Relaxed structures: Fd-3m La2Sn2O7(100) on I41/a BaWO4(001)

1 cell of La2Sn2O7(100) on 2 of BaWO4(001), with [01-1] along [110]; the film is strained by +4.8% and +4.8% in the plane and −3.9% along its normal. The learned potential PET-MAD placed the film on the substrate, for up to three pairs of terminations. DFT then relaxed up to 6 Å on each side of the interface, with the rest of the substrate held and the rest of the film rigid, and the same atoms of each slab alone.

The interface (12 Ba, 14 La, 97 O, 14 Sn and 12 W atoms), relaxed in r2SCAN+rVV10:
149
Lattice="5.609 5.609 0 -5.609 5.609 0 0 0 51.84" pbc="T T F"
O -1.224 2.014 6.795
O 1.208 3.602 6.795
O -1.224 7.623 6.795
O 1.208 9.211 6.795
Ba -2.804 5.607 7.715
Ba 2.805 5.607 7.715
W -0.004 2.802 7.8
W -0.004 8.411 7.8
O 0.81 1.493 8.734
O -0.814 4.106 8.745
O 0.81 7.102 8.734
O -0.814 9.715 8.745
O -3.533 4.098 9.869
O 2.076 4.098 9.869
O -2.076 7.116 9.871
O 3.533 7.116 9.871
Ba 0.001 0 10.857
W -2.804 2.803 10.859
Ba 0.001 5.609 10.857
W -2.804 8.412 10.859
O 1.509 2.088 11.856
O -1.509 3.521 11.856
O 1.509 7.697 11.856
O -1.509 9.13 11.856
O -4.1 4.892 12.997
O 1.509 4.892 12.997
O -1.509 6.326 12.997
O 4.1 6.326 12.997
Ba 0 2.804 13.996
W -2.804 5.609 13.996
W 2.804 5.609 13.996
Ba 0 8.414 13.996
O -2.088 4.314 14.996
O 3.521 4.314 14.996
O -3.521 6.904 14.996
O 2.088 6.904 14.996
O -0.717 1.295 16.137
O 0.717 4.314 16.137
O -0.717 6.904 16.137
O 0.717 9.923 16.137
W 0 0 17.137
Ba -2.804 2.804 17.137
Ba 2.804 2.804 17.137
W 0 5.609 17.137
O -1.295 4.892 18.137
O 4.314 4.892 18.137
O -4.314 6.326 18.137
O 1.295 6.326 18.137
O -1.295 2.088 19.277
O 1.295 3.521 19.277
O -1.295 7.697 19.277
O 1.295 9.13 19.277
W -0.007 2.806 20.279
Ba -2.798 5.648 20.305
Ba 2.776 5.558 20.258
W -0.004 8.434 20.27
O 0.72 1.475 21.219
O -0.782 4.088 21.26
O 0.68 7.168 21.329
O -0.653 9.759 21.255
O 3.679 7.04 22.189
O 1.796 4.064 22.262
O -3.274 4.127 22.685
O -2.355 7.369 22.803
W -2.59 2.597 23.353
Ba -5.336 5.639 23.397
Ba -0.273 5.737 23.461
W 2.494 3.175 23.638
O 3.924 4.076 24.287
O 1.816 7.333 24.297
O -1.204 2.93 24.423
O 1.449 1.958 24.679
O 1.321 4.399 24.856
Sn 0.37 3.022 26.157
La 3.1 5.536 26.266
O -0.253 1.211 26.875
O -1.062 4.088 27.009
O 1.884 7.04 27.335
O 1.756 3.858 27.351
O -1.81 7.242 27.422
O 4.389 4.581 27.994
La -0.12 6.082 28.256
La -2.675 3.04 28.595
Sn 0.104 0.344 28.727
Sn -2.525 8.64 28.667
O 1.526 1.67 29.437
O -4.471 4.481 29.696
O -1.287 1.324 29.794
O -1.233 4.558 29.854
O 2.233 4.391 29.993
O -1.174 7.813 29.962
O 1.622 7.368 30.377
La 0.274 3.263 31.112
La -2.524 5.944 31.187
Sn 2.986 5.956 31.157
Sn 0.233 8.727 31.175
O 4.425 4.556 31.985
O 1.621 1.75 32.437
O -1.703 1.76 32.43
O -3.996 4.038 32.441
O 1.626 5.076 32.441
O -0.665 7.353 32.432
O -1.185 4.556 32.889
La 0.22 0.349 33.724
Sn -2.586 3.153 33.723
La 3.021 3.155 33.722
Sn 0.218 5.957 33.723
O 1.621 7.359 34.556
O -1.178 2.27 35.006
O -3.47 4.547 35.014
O 1.102 4.563 35.014
O 4.424 4.555 35.009
O -1.19 6.84 35.004
O 1.621 1.753 35.459
Sn 0.217 3.153 36.296
Sn -2.587 5.959 36.295
La 3.022 5.957 36.294
La 0.216 8.761 36.295
O -1.184 4.556 37.13
O -0.665 1.744 37.577
O 1.613 4.038 37.586
O -3.983 5.076 37.586
O -1.703 7.369 37.575
O 1.621 7.359 37.582
O 4.424 4.556 38.034
Sn 0.244 0.344 38.838
Sn 3.009 3.105 38.847
La 0.157 5.919 38.84
La -2.639 3.272 38.934
O 1.611 1.741 39.643
O 0.931 9.91 39.871
O -1.225 7.766 40.092
O -1.067 1.31 40.244
O -1.098 4.55 40.23
O 2.139 4.426 40.373
O 1.72 7.239 40.555
Sn 3.154 5.93 41.311
Sn 0.187 8.656 41.279
La 0.374 2.929 41.469
La -2.096 6.11 41.896
O 4.526 4.593 42.058
O -3.943 4.002 42.36
O -0.43 7.356 42.651
O -4.248 6.889 42.846
O -1.115 4.034 43.046
O 3.431 6.835 43.157
Sn -2.731 3.088 43.656
La 0.266 10.89 43.85
O -3.783 3.974 45.026

The strained slab of Fd-3m La2Sn2O7(100) alone (14 La, 49 O and 14 Sn atoms), relaxed in r2SCAN+rVV10:
77
Lattice="5.609 5.609 0 -5.609 5.609 0 0 0 33.6" pbc="T T F"
O 1.414 3.98 6.774
La 2.986 5.315 7.953
Sn 0.374 3.095 8.146
O -0.171 1.238 8.648
O -1.233 4.035 8.774
O 1.876 6.933 8.97
O -1.935 7.375 9.175
O 1.576 4.021 9.438
O 4.325 4.627 9.749
La -0.252 6.118 9.917
La -2.736 2.968 10.347
Sn 0.085 0.348 10.504
Sn 3.055 3.079 10.532
O 1.512 1.658 11.255
O 1.095 10.067 11.449
O -1.301 1.329 11.573
O -1.266 4.573 11.589
O -1.146 7.804 11.723
O 2.295 4.343 11.925
O 1.63 7.376 12.172
La 0.263 3.291 12.891
La -2.531 5.948 12.969
Sn 2.995 5.979 12.975
Sn 0.232 8.736 12.967
O 4.425 4.579 13.78
O -1.703 1.783 14.226
O 1.621 1.773 14.232
O -3.996 4.061 14.236
O 1.626 5.099 14.236
O -0.665 7.376 14.227
O -1.185 4.579 14.684
La 0.22 0.372 15.519
Sn -2.586 3.176 15.519
La 3.021 3.178 15.517
Sn 0.218 5.98 15.518
O 1.622 7.382 16.352
O -1.178 2.293 16.801
O -3.47 4.57 16.81
O 1.102 4.586 16.81
O 4.424 4.578 16.804
O -1.19 6.864 16.799
O 1.621 1.776 17.254
Sn 0.217 3.176 18.091
Sn -2.587 5.982 18.09
La 3.022 5.98 18.09
La 0.217 8.784 18.09
O -1.184 4.579 18.925
O -0.665 1.767 19.373
O 1.613 4.061 19.381
O -3.983 5.099 19.381
O -1.703 7.392 19.371
O 1.621 7.382 19.377
O 4.424 4.579 19.829
Sn 0.244 0.367 20.633
Sn 3.009 3.128 20.643
La 0.157 5.942 20.636
La -2.639 3.296 20.73
O 1.611 1.764 21.439
O 0.931 9.933 21.667
O -1.225 7.788 21.887
O -1.067 1.333 22.039
O -1.098 4.573 22.025
O 2.139 4.449 22.168
O 1.72 7.262 22.351
Sn 3.154 5.953 23.106
Sn 0.187 8.679 23.075
La 0.374 2.952 23.265
La -2.096 6.133 23.691
O 4.526 4.616 23.854
O -3.943 4.025 24.155
O -0.43 7.379 24.447
O -4.248 6.912 24.642
O -1.115 4.057 24.842
O 3.431 6.858 24.953
Sn -2.731 3.111 25.451
La 0.265 10.913 25.645
O -3.783 3.997 26.822

The interface (12 Ba, 14 La, 97 O, 14 Sn and 12 W atoms), relaxed in r2SCAN+rVV10:
149
Lattice="5.609 5.609 0 -5.609 5.609 0 0 0 51.84" pbc="T T F"
O -1.224 2.014 6.675
O 1.208 3.602 6.675
O -1.224 7.623 6.675
O 1.208 9.211 6.675
Ba -2.804 5.607 7.595
Ba 2.805 5.607 7.595
W -0.004 2.802 7.68
W -0.004 8.411 7.68
O 0.81 1.493 8.614
O -0.814 4.106 8.626
O 0.81 7.102 8.614
O -0.814 9.715 8.626
O -3.533 4.098 9.749
O 2.076 4.098 9.749
O -2.076 7.116 9.751
O 3.533 7.116 9.751
Ba 0.001 0 10.737
W -2.804 2.803 10.739
Ba 0.001 5.609 10.737
W -2.804 8.412 10.739
O 1.509 2.088 11.736
O -1.509 3.521 11.736
O 1.509 7.697 11.736
O -1.509 9.13 11.736
O -4.1 4.892 12.877
O 1.509 4.892 12.877
O -1.509 6.326 12.877
O 4.1 6.326 12.877
Ba 0 2.804 13.877
W -2.804 5.609 13.877
W 2.804 5.609 13.877
Ba 0 8.414 13.877
O -2.088 4.314 14.877
O 3.521 4.314 14.877
O -3.521 6.904 14.877
O 2.088 6.904 14.877
O -0.717 1.295 16.017
O 0.717 4.314 16.017
O -0.717 6.904 16.017
O 0.717 9.923 16.017
W 0 0 17.017
Ba -2.804 2.804 17.017
Ba 2.804 2.804 17.017
W 0 5.609 17.017
O -1.295 4.892 18.017
O 4.314 4.892 18.017
O -4.314 6.326 18.017
O 1.295 6.326 18.017
O -1.295 2.088 19.157
O 1.295 3.521 19.157
O -1.295 7.697 19.157
O 1.295 9.13 19.157
W -0.019 8.447 20.137
W 0.005 2.8 20.159
Ba -2.804 5.599 20.198
Ba 2.757 5.647 20.179
O -0.663 4.143 21.122
O -0.717 9.79 21.08
O 0.741 1.512 21.159
O 0.652 7.16 21.159
O 3.549 7.196 22.239
O -3.337 4.139 22.447
O 2.02 4.214 22.404
O -1.948 7.659 22.814
Ba -0.064 11.036 23.236
Ba -0.14 5.752 23.31
W -2.737 2.743 23.437
W 2.572 3.131 23.698
O 1.337 7.87 24.189
O 1.399 1.844 24.283
O -1.504 3.691 24.411
O 3.798 3.916 24.851
O 3.732 6.781 24.912
O 1.296 4.45 25.006
La -0.091 2.512 26
Sn 2.737 5.434 26.06
O 1.541 6.652 27.242
O 4.319 6.057 27.328
O 2.024 3.937 27.44
O -1.277 3.812 27.54
O 1.173 1.355 28.137
La 0.048 5.341 28.527
La 2.753 8.193 28.563
Sn 2.513 2.704 28.893
Sn 5.429 5.617 28.893
O -1.499 9.646 29.581
O -4.351 4.555 29.864
O -2.042 6.892 29.887
O 1.238 6.902 30.032
O -1.148 1.338 30.057
O 1.195 3.653 30.086
O -1.593 4.108 30.521
La -0.17 8.28 31.237
Sn -0.235 2.754 31.329
Sn -2.954 5.475 31.257
La 2.57 5.562 31.349
O 1.205 1.312 32.116
O -1.594 1.832 32.572
O -3.885 4.109 32.563
O 0.686 4.125 32.562
O 4.01 4.115 32.568
O -1.607 6.403 32.572
O 1.204 6.921 33.02
La 2.608 2.714 33.855
Sn -0.197 5.518 33.855
La 5.41 5.521 33.853
Sn 2.606 8.322 33.854
O -1.599 4.115 34.688
O 1.204 1.311 35.14
O 1.21 4.635 35.137
O -1.081 6.912 35.146
O 3.491 6.928 35.146
O 1.199 9.206 35.135
O 4.01 4.118 35.59
La -0.198 2.713 36.426
La -3.004 5.517 36.426
Sn 2.606 5.518 36.427
Sn -0.199 8.324 36.426
O 1.205 6.921 37.261
O -1.599 4.115 37.713
O 1.724 4.109 37.709
O 4.002 6.403 37.717
O -1.594 7.441 37.717
O 0.686 9.734 37.707
O 1.204 1.312 38.165
Sn 2.648 2.753 38.941
La -0.163 5.555 38.944
Sn 5.371 5.48 39.033
La 2.569 8.285 39.062
O 4.005 4.112 39.794
O 1.239 3.647 40.19
O -2.069 6.955 40.193
O 1.164 6.883 40.272
O -1.122 1.265 40.443
O -4.453 4.593 40.441
O -1.692 4.024 40.678
Sn -0.082 2.721 41.393
Sn -2.997 5.633 41.395
La 2.391 5.313 41.761
La -0.405 8.108 41.763
O 1.292 1.399 42.272
O 0.422 4.047 42.759
O -1.668 6.133 42.758
O 3.635 3.744 42.888
O 1.081 6.797 43.07
La 2.424 2.541 44.337
Sn -0.103 5.619 44.251
O 1.151 4.381 45.173
O -1.341 6.877 45.168

The strained slab of Fd-3m La2Sn2O7(100) alone (14 La, 49 O and 14 Sn atoms), relaxed in r2SCAN+rVV10:
77
Lattice="5.609 5.609 0 -5.609 5.609 0 0 0 33.6" pbc="T T F"
O 1.239 4.383 6.776
O 3.73 6.868 6.775
La 0.007 2.498 7.597
Sn 2.511 5.6 7.692
O 1.337 6.774 8.878
O -1.21 3.713 9.054
O 1.999 4.004 9.167
O 4.104 6.116 9.172
O 1.15 1.353 9.687
La 0.013 5.301 10.181
La 2.812 8.098 10.181
Sn 2.504 2.698 10.545
Sn 5.413 5.61 10.546
O -1.48 9.592 11.251
O -4.356 4.575 11.518
O -2.071 6.858 11.518
O 1.253 6.859 11.674
O -1.111 1.32 11.754
O 1.185 3.614 11.751
O -1.588 4.091 12.147
Sn -2.956 5.457 12.912
La -0.151 8.264 12.88
Sn -0.231 2.736 13.001
La 2.576 5.535 13.006
O 1.212 1.291 13.777
O -1.587 1.811 14.233
O -3.878 4.088 14.224
O 0.693 4.104 14.222
O 4.017 4.094 14.229
O -1.6 6.382 14.233
O 1.211 6.9 14.681
La 2.615 2.693 15.516
Sn -0.19 5.497 15.515
La 5.417 5.5 15.514
Sn 2.613 8.301 15.515
O -1.592 4.094 16.349
O 1.21 1.29 16.801
O 1.217 4.614 16.798
O -1.074 6.891 16.807
O 3.498 6.907 16.806
O 1.205 9.185 16.796
O 4.016 4.097 17.251
La -0.191 2.692 18.086
La -2.997 5.496 18.087
Sn 2.613 5.497 18.088
Sn -0.192 8.303 18.087
O 1.212 6.9 18.922
O -1.592 4.094 19.374
O 1.731 4.088 19.369
O 4.009 6.382 19.378
O -1.587 7.42 19.378
O 0.693 9.713 19.367
O 1.211 1.291 19.826
Sn 2.655 2.732 20.602
La -0.157 5.534 20.604
Sn 5.378 5.459 20.694
La 2.576 8.264 20.723
O 4.012 4.091 21.455
O 1.246 3.626 21.85
O -2.062 6.934 21.854
O 1.17 6.862 21.933
O -1.115 1.244 22.103
O -4.446 4.572 22.102
O -1.686 4.003 22.339
Sn -0.075 2.7 23.054
Sn -2.99 5.612 23.055
La 2.398 5.292 23.422
La -0.398 8.087 23.424
O 1.298 1.378 23.933
O 0.429 4.026 24.42
O -1.661 6.112 24.418
O 3.642 3.723 24.549
O 1.088 6.776 24.73
Sn -0.096 5.598 25.912
La 2.431 2.52 25.998
O 1.158 4.36 26.834
O -1.334 6.856 26.829

The interface (12 Ba, 14 La, 97 O, 14 Sn and 12 W atoms), relaxed in r2SCAN+rVV10:
149
Lattice="5.609 5.609 0 -5.609 5.609 0 0 0 50.4" pbc="T T F"
O -1.224 2.014 6.759
O 1.208 3.602 6.758
O -1.224 7.623 6.759
O 1.208 9.211 6.758
Ba -2.804 5.607 7.679
Ba 2.805 5.607 7.679
W -0.004 2.802 7.763
W -0.004 8.411 7.763
O 0.81 1.493 8.698
O -0.814 4.106 8.709
O 0.81 7.102 8.698
O -0.814 9.715 8.709
O -3.533 4.098 9.833
O 2.076 4.098 9.833
O -2.076 7.116 9.834
O 3.533 7.116 9.834
Ba 0.001 0 10.82
W -2.804 2.803 10.822
Ba 0.001 5.609 10.82
W -2.804 8.412 10.822
O 1.509 2.088 11.82
O -1.509 3.521 11.82
O 1.509 7.697 11.82
O -1.509 9.13 11.82
O -4.1 4.892 12.96
O 1.509 4.892 12.96
O -1.509 6.326 12.96
O 4.1 6.326 12.96
Ba 0 2.804 13.96
W -2.804 5.609 13.96
W 2.804 5.609 13.96
Ba 0 8.414 13.96
O -2.088 4.314 14.96
O 3.521 4.314 14.96
O -3.521 6.904 14.96
O 2.088 6.904 14.96
O -0.717 1.295 16.1
O 0.717 4.314 16.1
O -0.717 6.904 16.1
O 0.717 9.923 16.1
W 0 0 17.1
Ba -2.804 2.804 17.1
Ba 2.804 2.804 17.1
W 0 5.609 17.1
O -1.295 4.892 18.1
O 4.314 4.892 18.1
O -4.314 6.326 18.1
O 1.295 6.326 18.1
O -1.295 2.088 19.24
O 1.295 3.521 19.24
O -1.295 7.697 19.24
O 1.295 9.13 19.24
W -0.007 2.828 20.239
Ba 2.897 5.649 20.196
W 0.021 8.358 20.234
Ba -2.861 5.656 20.299
O 0.719 1.575 21.239
O 0.804 7.072 21.194
O -0.736 4.123 21.26
O -0.815 9.556 21.278
O 2.233 4.241 22.316
O -1.703 7.196 22.329
O -3.647 4.096 22.382
O 3.44 7.185 22.394
W -2.107 8.807 23.054
Ba 0.142 5.395 23.324
W 2.581 8.37 23.341
O -0.82 9.634 23.983
O 1.28 7.599 24.272
O -1.838 3.589 24.526
O -2.994 8.182 24.477
Ba -4.253 5.941 25.296
La -0.995 8.416 26.199
Sn -1.417 3.202 26.496
O -0.038 1.858 26.735
O -0.568 4.862 26.941
O 0.561 9.979 27.125
O 3.181 4.245 27.207
O -2.636 6.878 27.159
O 2.705 7.849 27.21
O -0.003 7.392 28.036
La 1.642 3.056 28.396
La 4.2 5.834 28.444
Sn -1.374 5.984 28.557
Sn 1.403 8.757 28.588
O -2.713 4.497 29.253
O 0.051 1.722 29.712
O 0.014 5.017 29.759
O -2.311 7.335 29.834
O 2.344 7.359 29.812
O 0.043 9.699 29.834
O 2.84 4.534 30.215
La -1.334 3.124 31.032
Sn 1.428 5.934 31.046
La -4.217 5.97 31.084
Sn -1.375 8.753 31.081
O 0.026 7.346 31.892
O -2.777 4.539 32.345
O 0.545 4.533 32.34
O 2.823 6.827 32.349
O -2.773 7.865 32.349
O -0.493 10.158 32.338
O 0.025 1.736 32.797
Sn 1.427 3.137 33.631
La -1.378 5.945 33.63
Sn 4.233 5.942 33.631
La 1.43 8.748 33.631
O 2.832 4.54 34.464
O 0.02 4.021 34.912
O 0.025 7.344 34.916
O 3.349 7.336 34.922
O -3.297 7.352 34.922
O 0.032 10.668 34.914
O -2.778 4.542 35.367
Sn -1.377 3.139 36.203
Sn -4.182 5.942 36.203
La 1.427 5.941 36.203
La -1.377 8.746 36.202
O 0.026 1.737 37.038
O -0.493 4.549 37.483
O 2.831 4.539 37.49
O -2.786 6.827 37.494
O 2.836 7.865 37.494
O 0.545 10.142 37.485
O 0.025 7.345 37.942
La 4.318 6.028 38.634
Sn 1.419 8.737 38.749
La 1.377 3.085 38.805
Sn -1.397 5.922 38.821
O -2.82 4.498 39.627
O 2.371 7.212 39.918
O -0.106 9.689 39.919
O -0.009 1.7 40.007
O 0.039 5.04 40.103
O -2.277 7.359 40.103
O 2.506 4.217 41.024
Sn 1.415 6.041 41.3
Sn -1.277 8.737 41.301
La -1.564 3.027 41.495
La -4.293 5.756 41.496
O 0.132 7.455 41.82
O 2.672 7.091 42.587
O -0.233 9.997 42.589
O 0.347 2.055 42.722
O -3.04 4.277 42.767
Sn 1.702 3.419 42.911
O -2.256 8.052 43.048
O 0.732 5.075 43.053
La 1.121 8.438 43.617

The strained slab of Fd-3m La2Sn2O7(100) alone (14 La, 49 O and 14 Sn atoms), relaxed in r2SCAN+rVV10:
77
Lattice="5.609 5.609 0 -5.609 5.609 0 0 0 30.72" pbc="T T F"
La -1.053 8.438 6.639
O -0.661 5.057 7.236
O 2.322 8.045 7.234
Sn -1.652 3.424 7.391
O 3.115 4.267 7.507
O -0.294 2.064 7.569
O -2.602 7.085 7.684
O 0.297 9.986 7.687
O -0.053 7.436 8.444
La 1.628 3.025 8.784
La 4.354 5.753 8.787
Sn -1.348 6.048 8.974
Sn 1.335 8.729 8.975
O -2.45 4.222 9.257
O 0.017 5.044 10.182
O 2.338 7.361 10.181
O 0.073 1.7 10.266
O -2.301 7.221 10.357
O 0.162 9.68 10.358
O 2.879 4.501 10.655
La -1.317 3.091 11.46
Sn 1.455 5.924 11.46
Sn -1.359 8.739 11.531
La -4.255 6.025 11.633
O 0.033 7.346 12.338
O -2.77 4.539 12.791
O 0.552 4.533 12.786
O 2.831 6.827 12.795
O -2.765 7.865 12.795
O -0.485 10.158 12.784
O 0.033 1.736 13.243
Sn 1.435 3.137 14.077
La -1.37 5.945 14.076
Sn 4.24 5.943 14.077
La 1.437 8.748 14.077
O 2.839 4.54 14.91
O 0.027 4.021 15.358
O 0.032 7.345 15.362
O 3.357 7.336 15.368
O -3.29 7.352 15.368
O 0.039 10.669 15.36
O -2.771 4.542 15.813
Sn -1.37 3.139 16.649
Sn -4.175 5.943 16.649
La 1.434 5.941 16.649
La -1.369 8.747 16.648
O 0.033 1.737 17.483
O -0.485 4.549 17.929
O 2.839 4.539 17.936
O -2.778 6.827 17.94
O 2.844 7.865 17.94
O 0.552 10.142 17.931
O 0.033 7.345 18.388
La 4.326 6.028 19.08
Sn 1.426 8.737 19.195
La 1.385 3.085 19.251
Sn -1.39 5.922 19.267
O -2.813 4.498 20.073
O 2.378 7.212 20.364
O -0.099 9.69 20.365
O -0.002 1.7 20.453
O 0.047 5.04 20.549
O -2.27 7.359 20.549
O 2.513 4.217 21.47
Sn 1.422 6.042 21.746
Sn -1.27 8.737 21.747
La -1.557 3.027 21.941
La -4.286 5.756 21.942
O 0.139 7.455 22.267
O 2.68 7.091 23.033
O -0.225 9.998 23.035
O 0.355 2.055 23.168
O -3.033 4.277 23.213
Sn 1.709 3.42 23.358
O 0.74 5.076 23.499
O -2.248 8.052 23.494
La 1.128 8.438 24.063
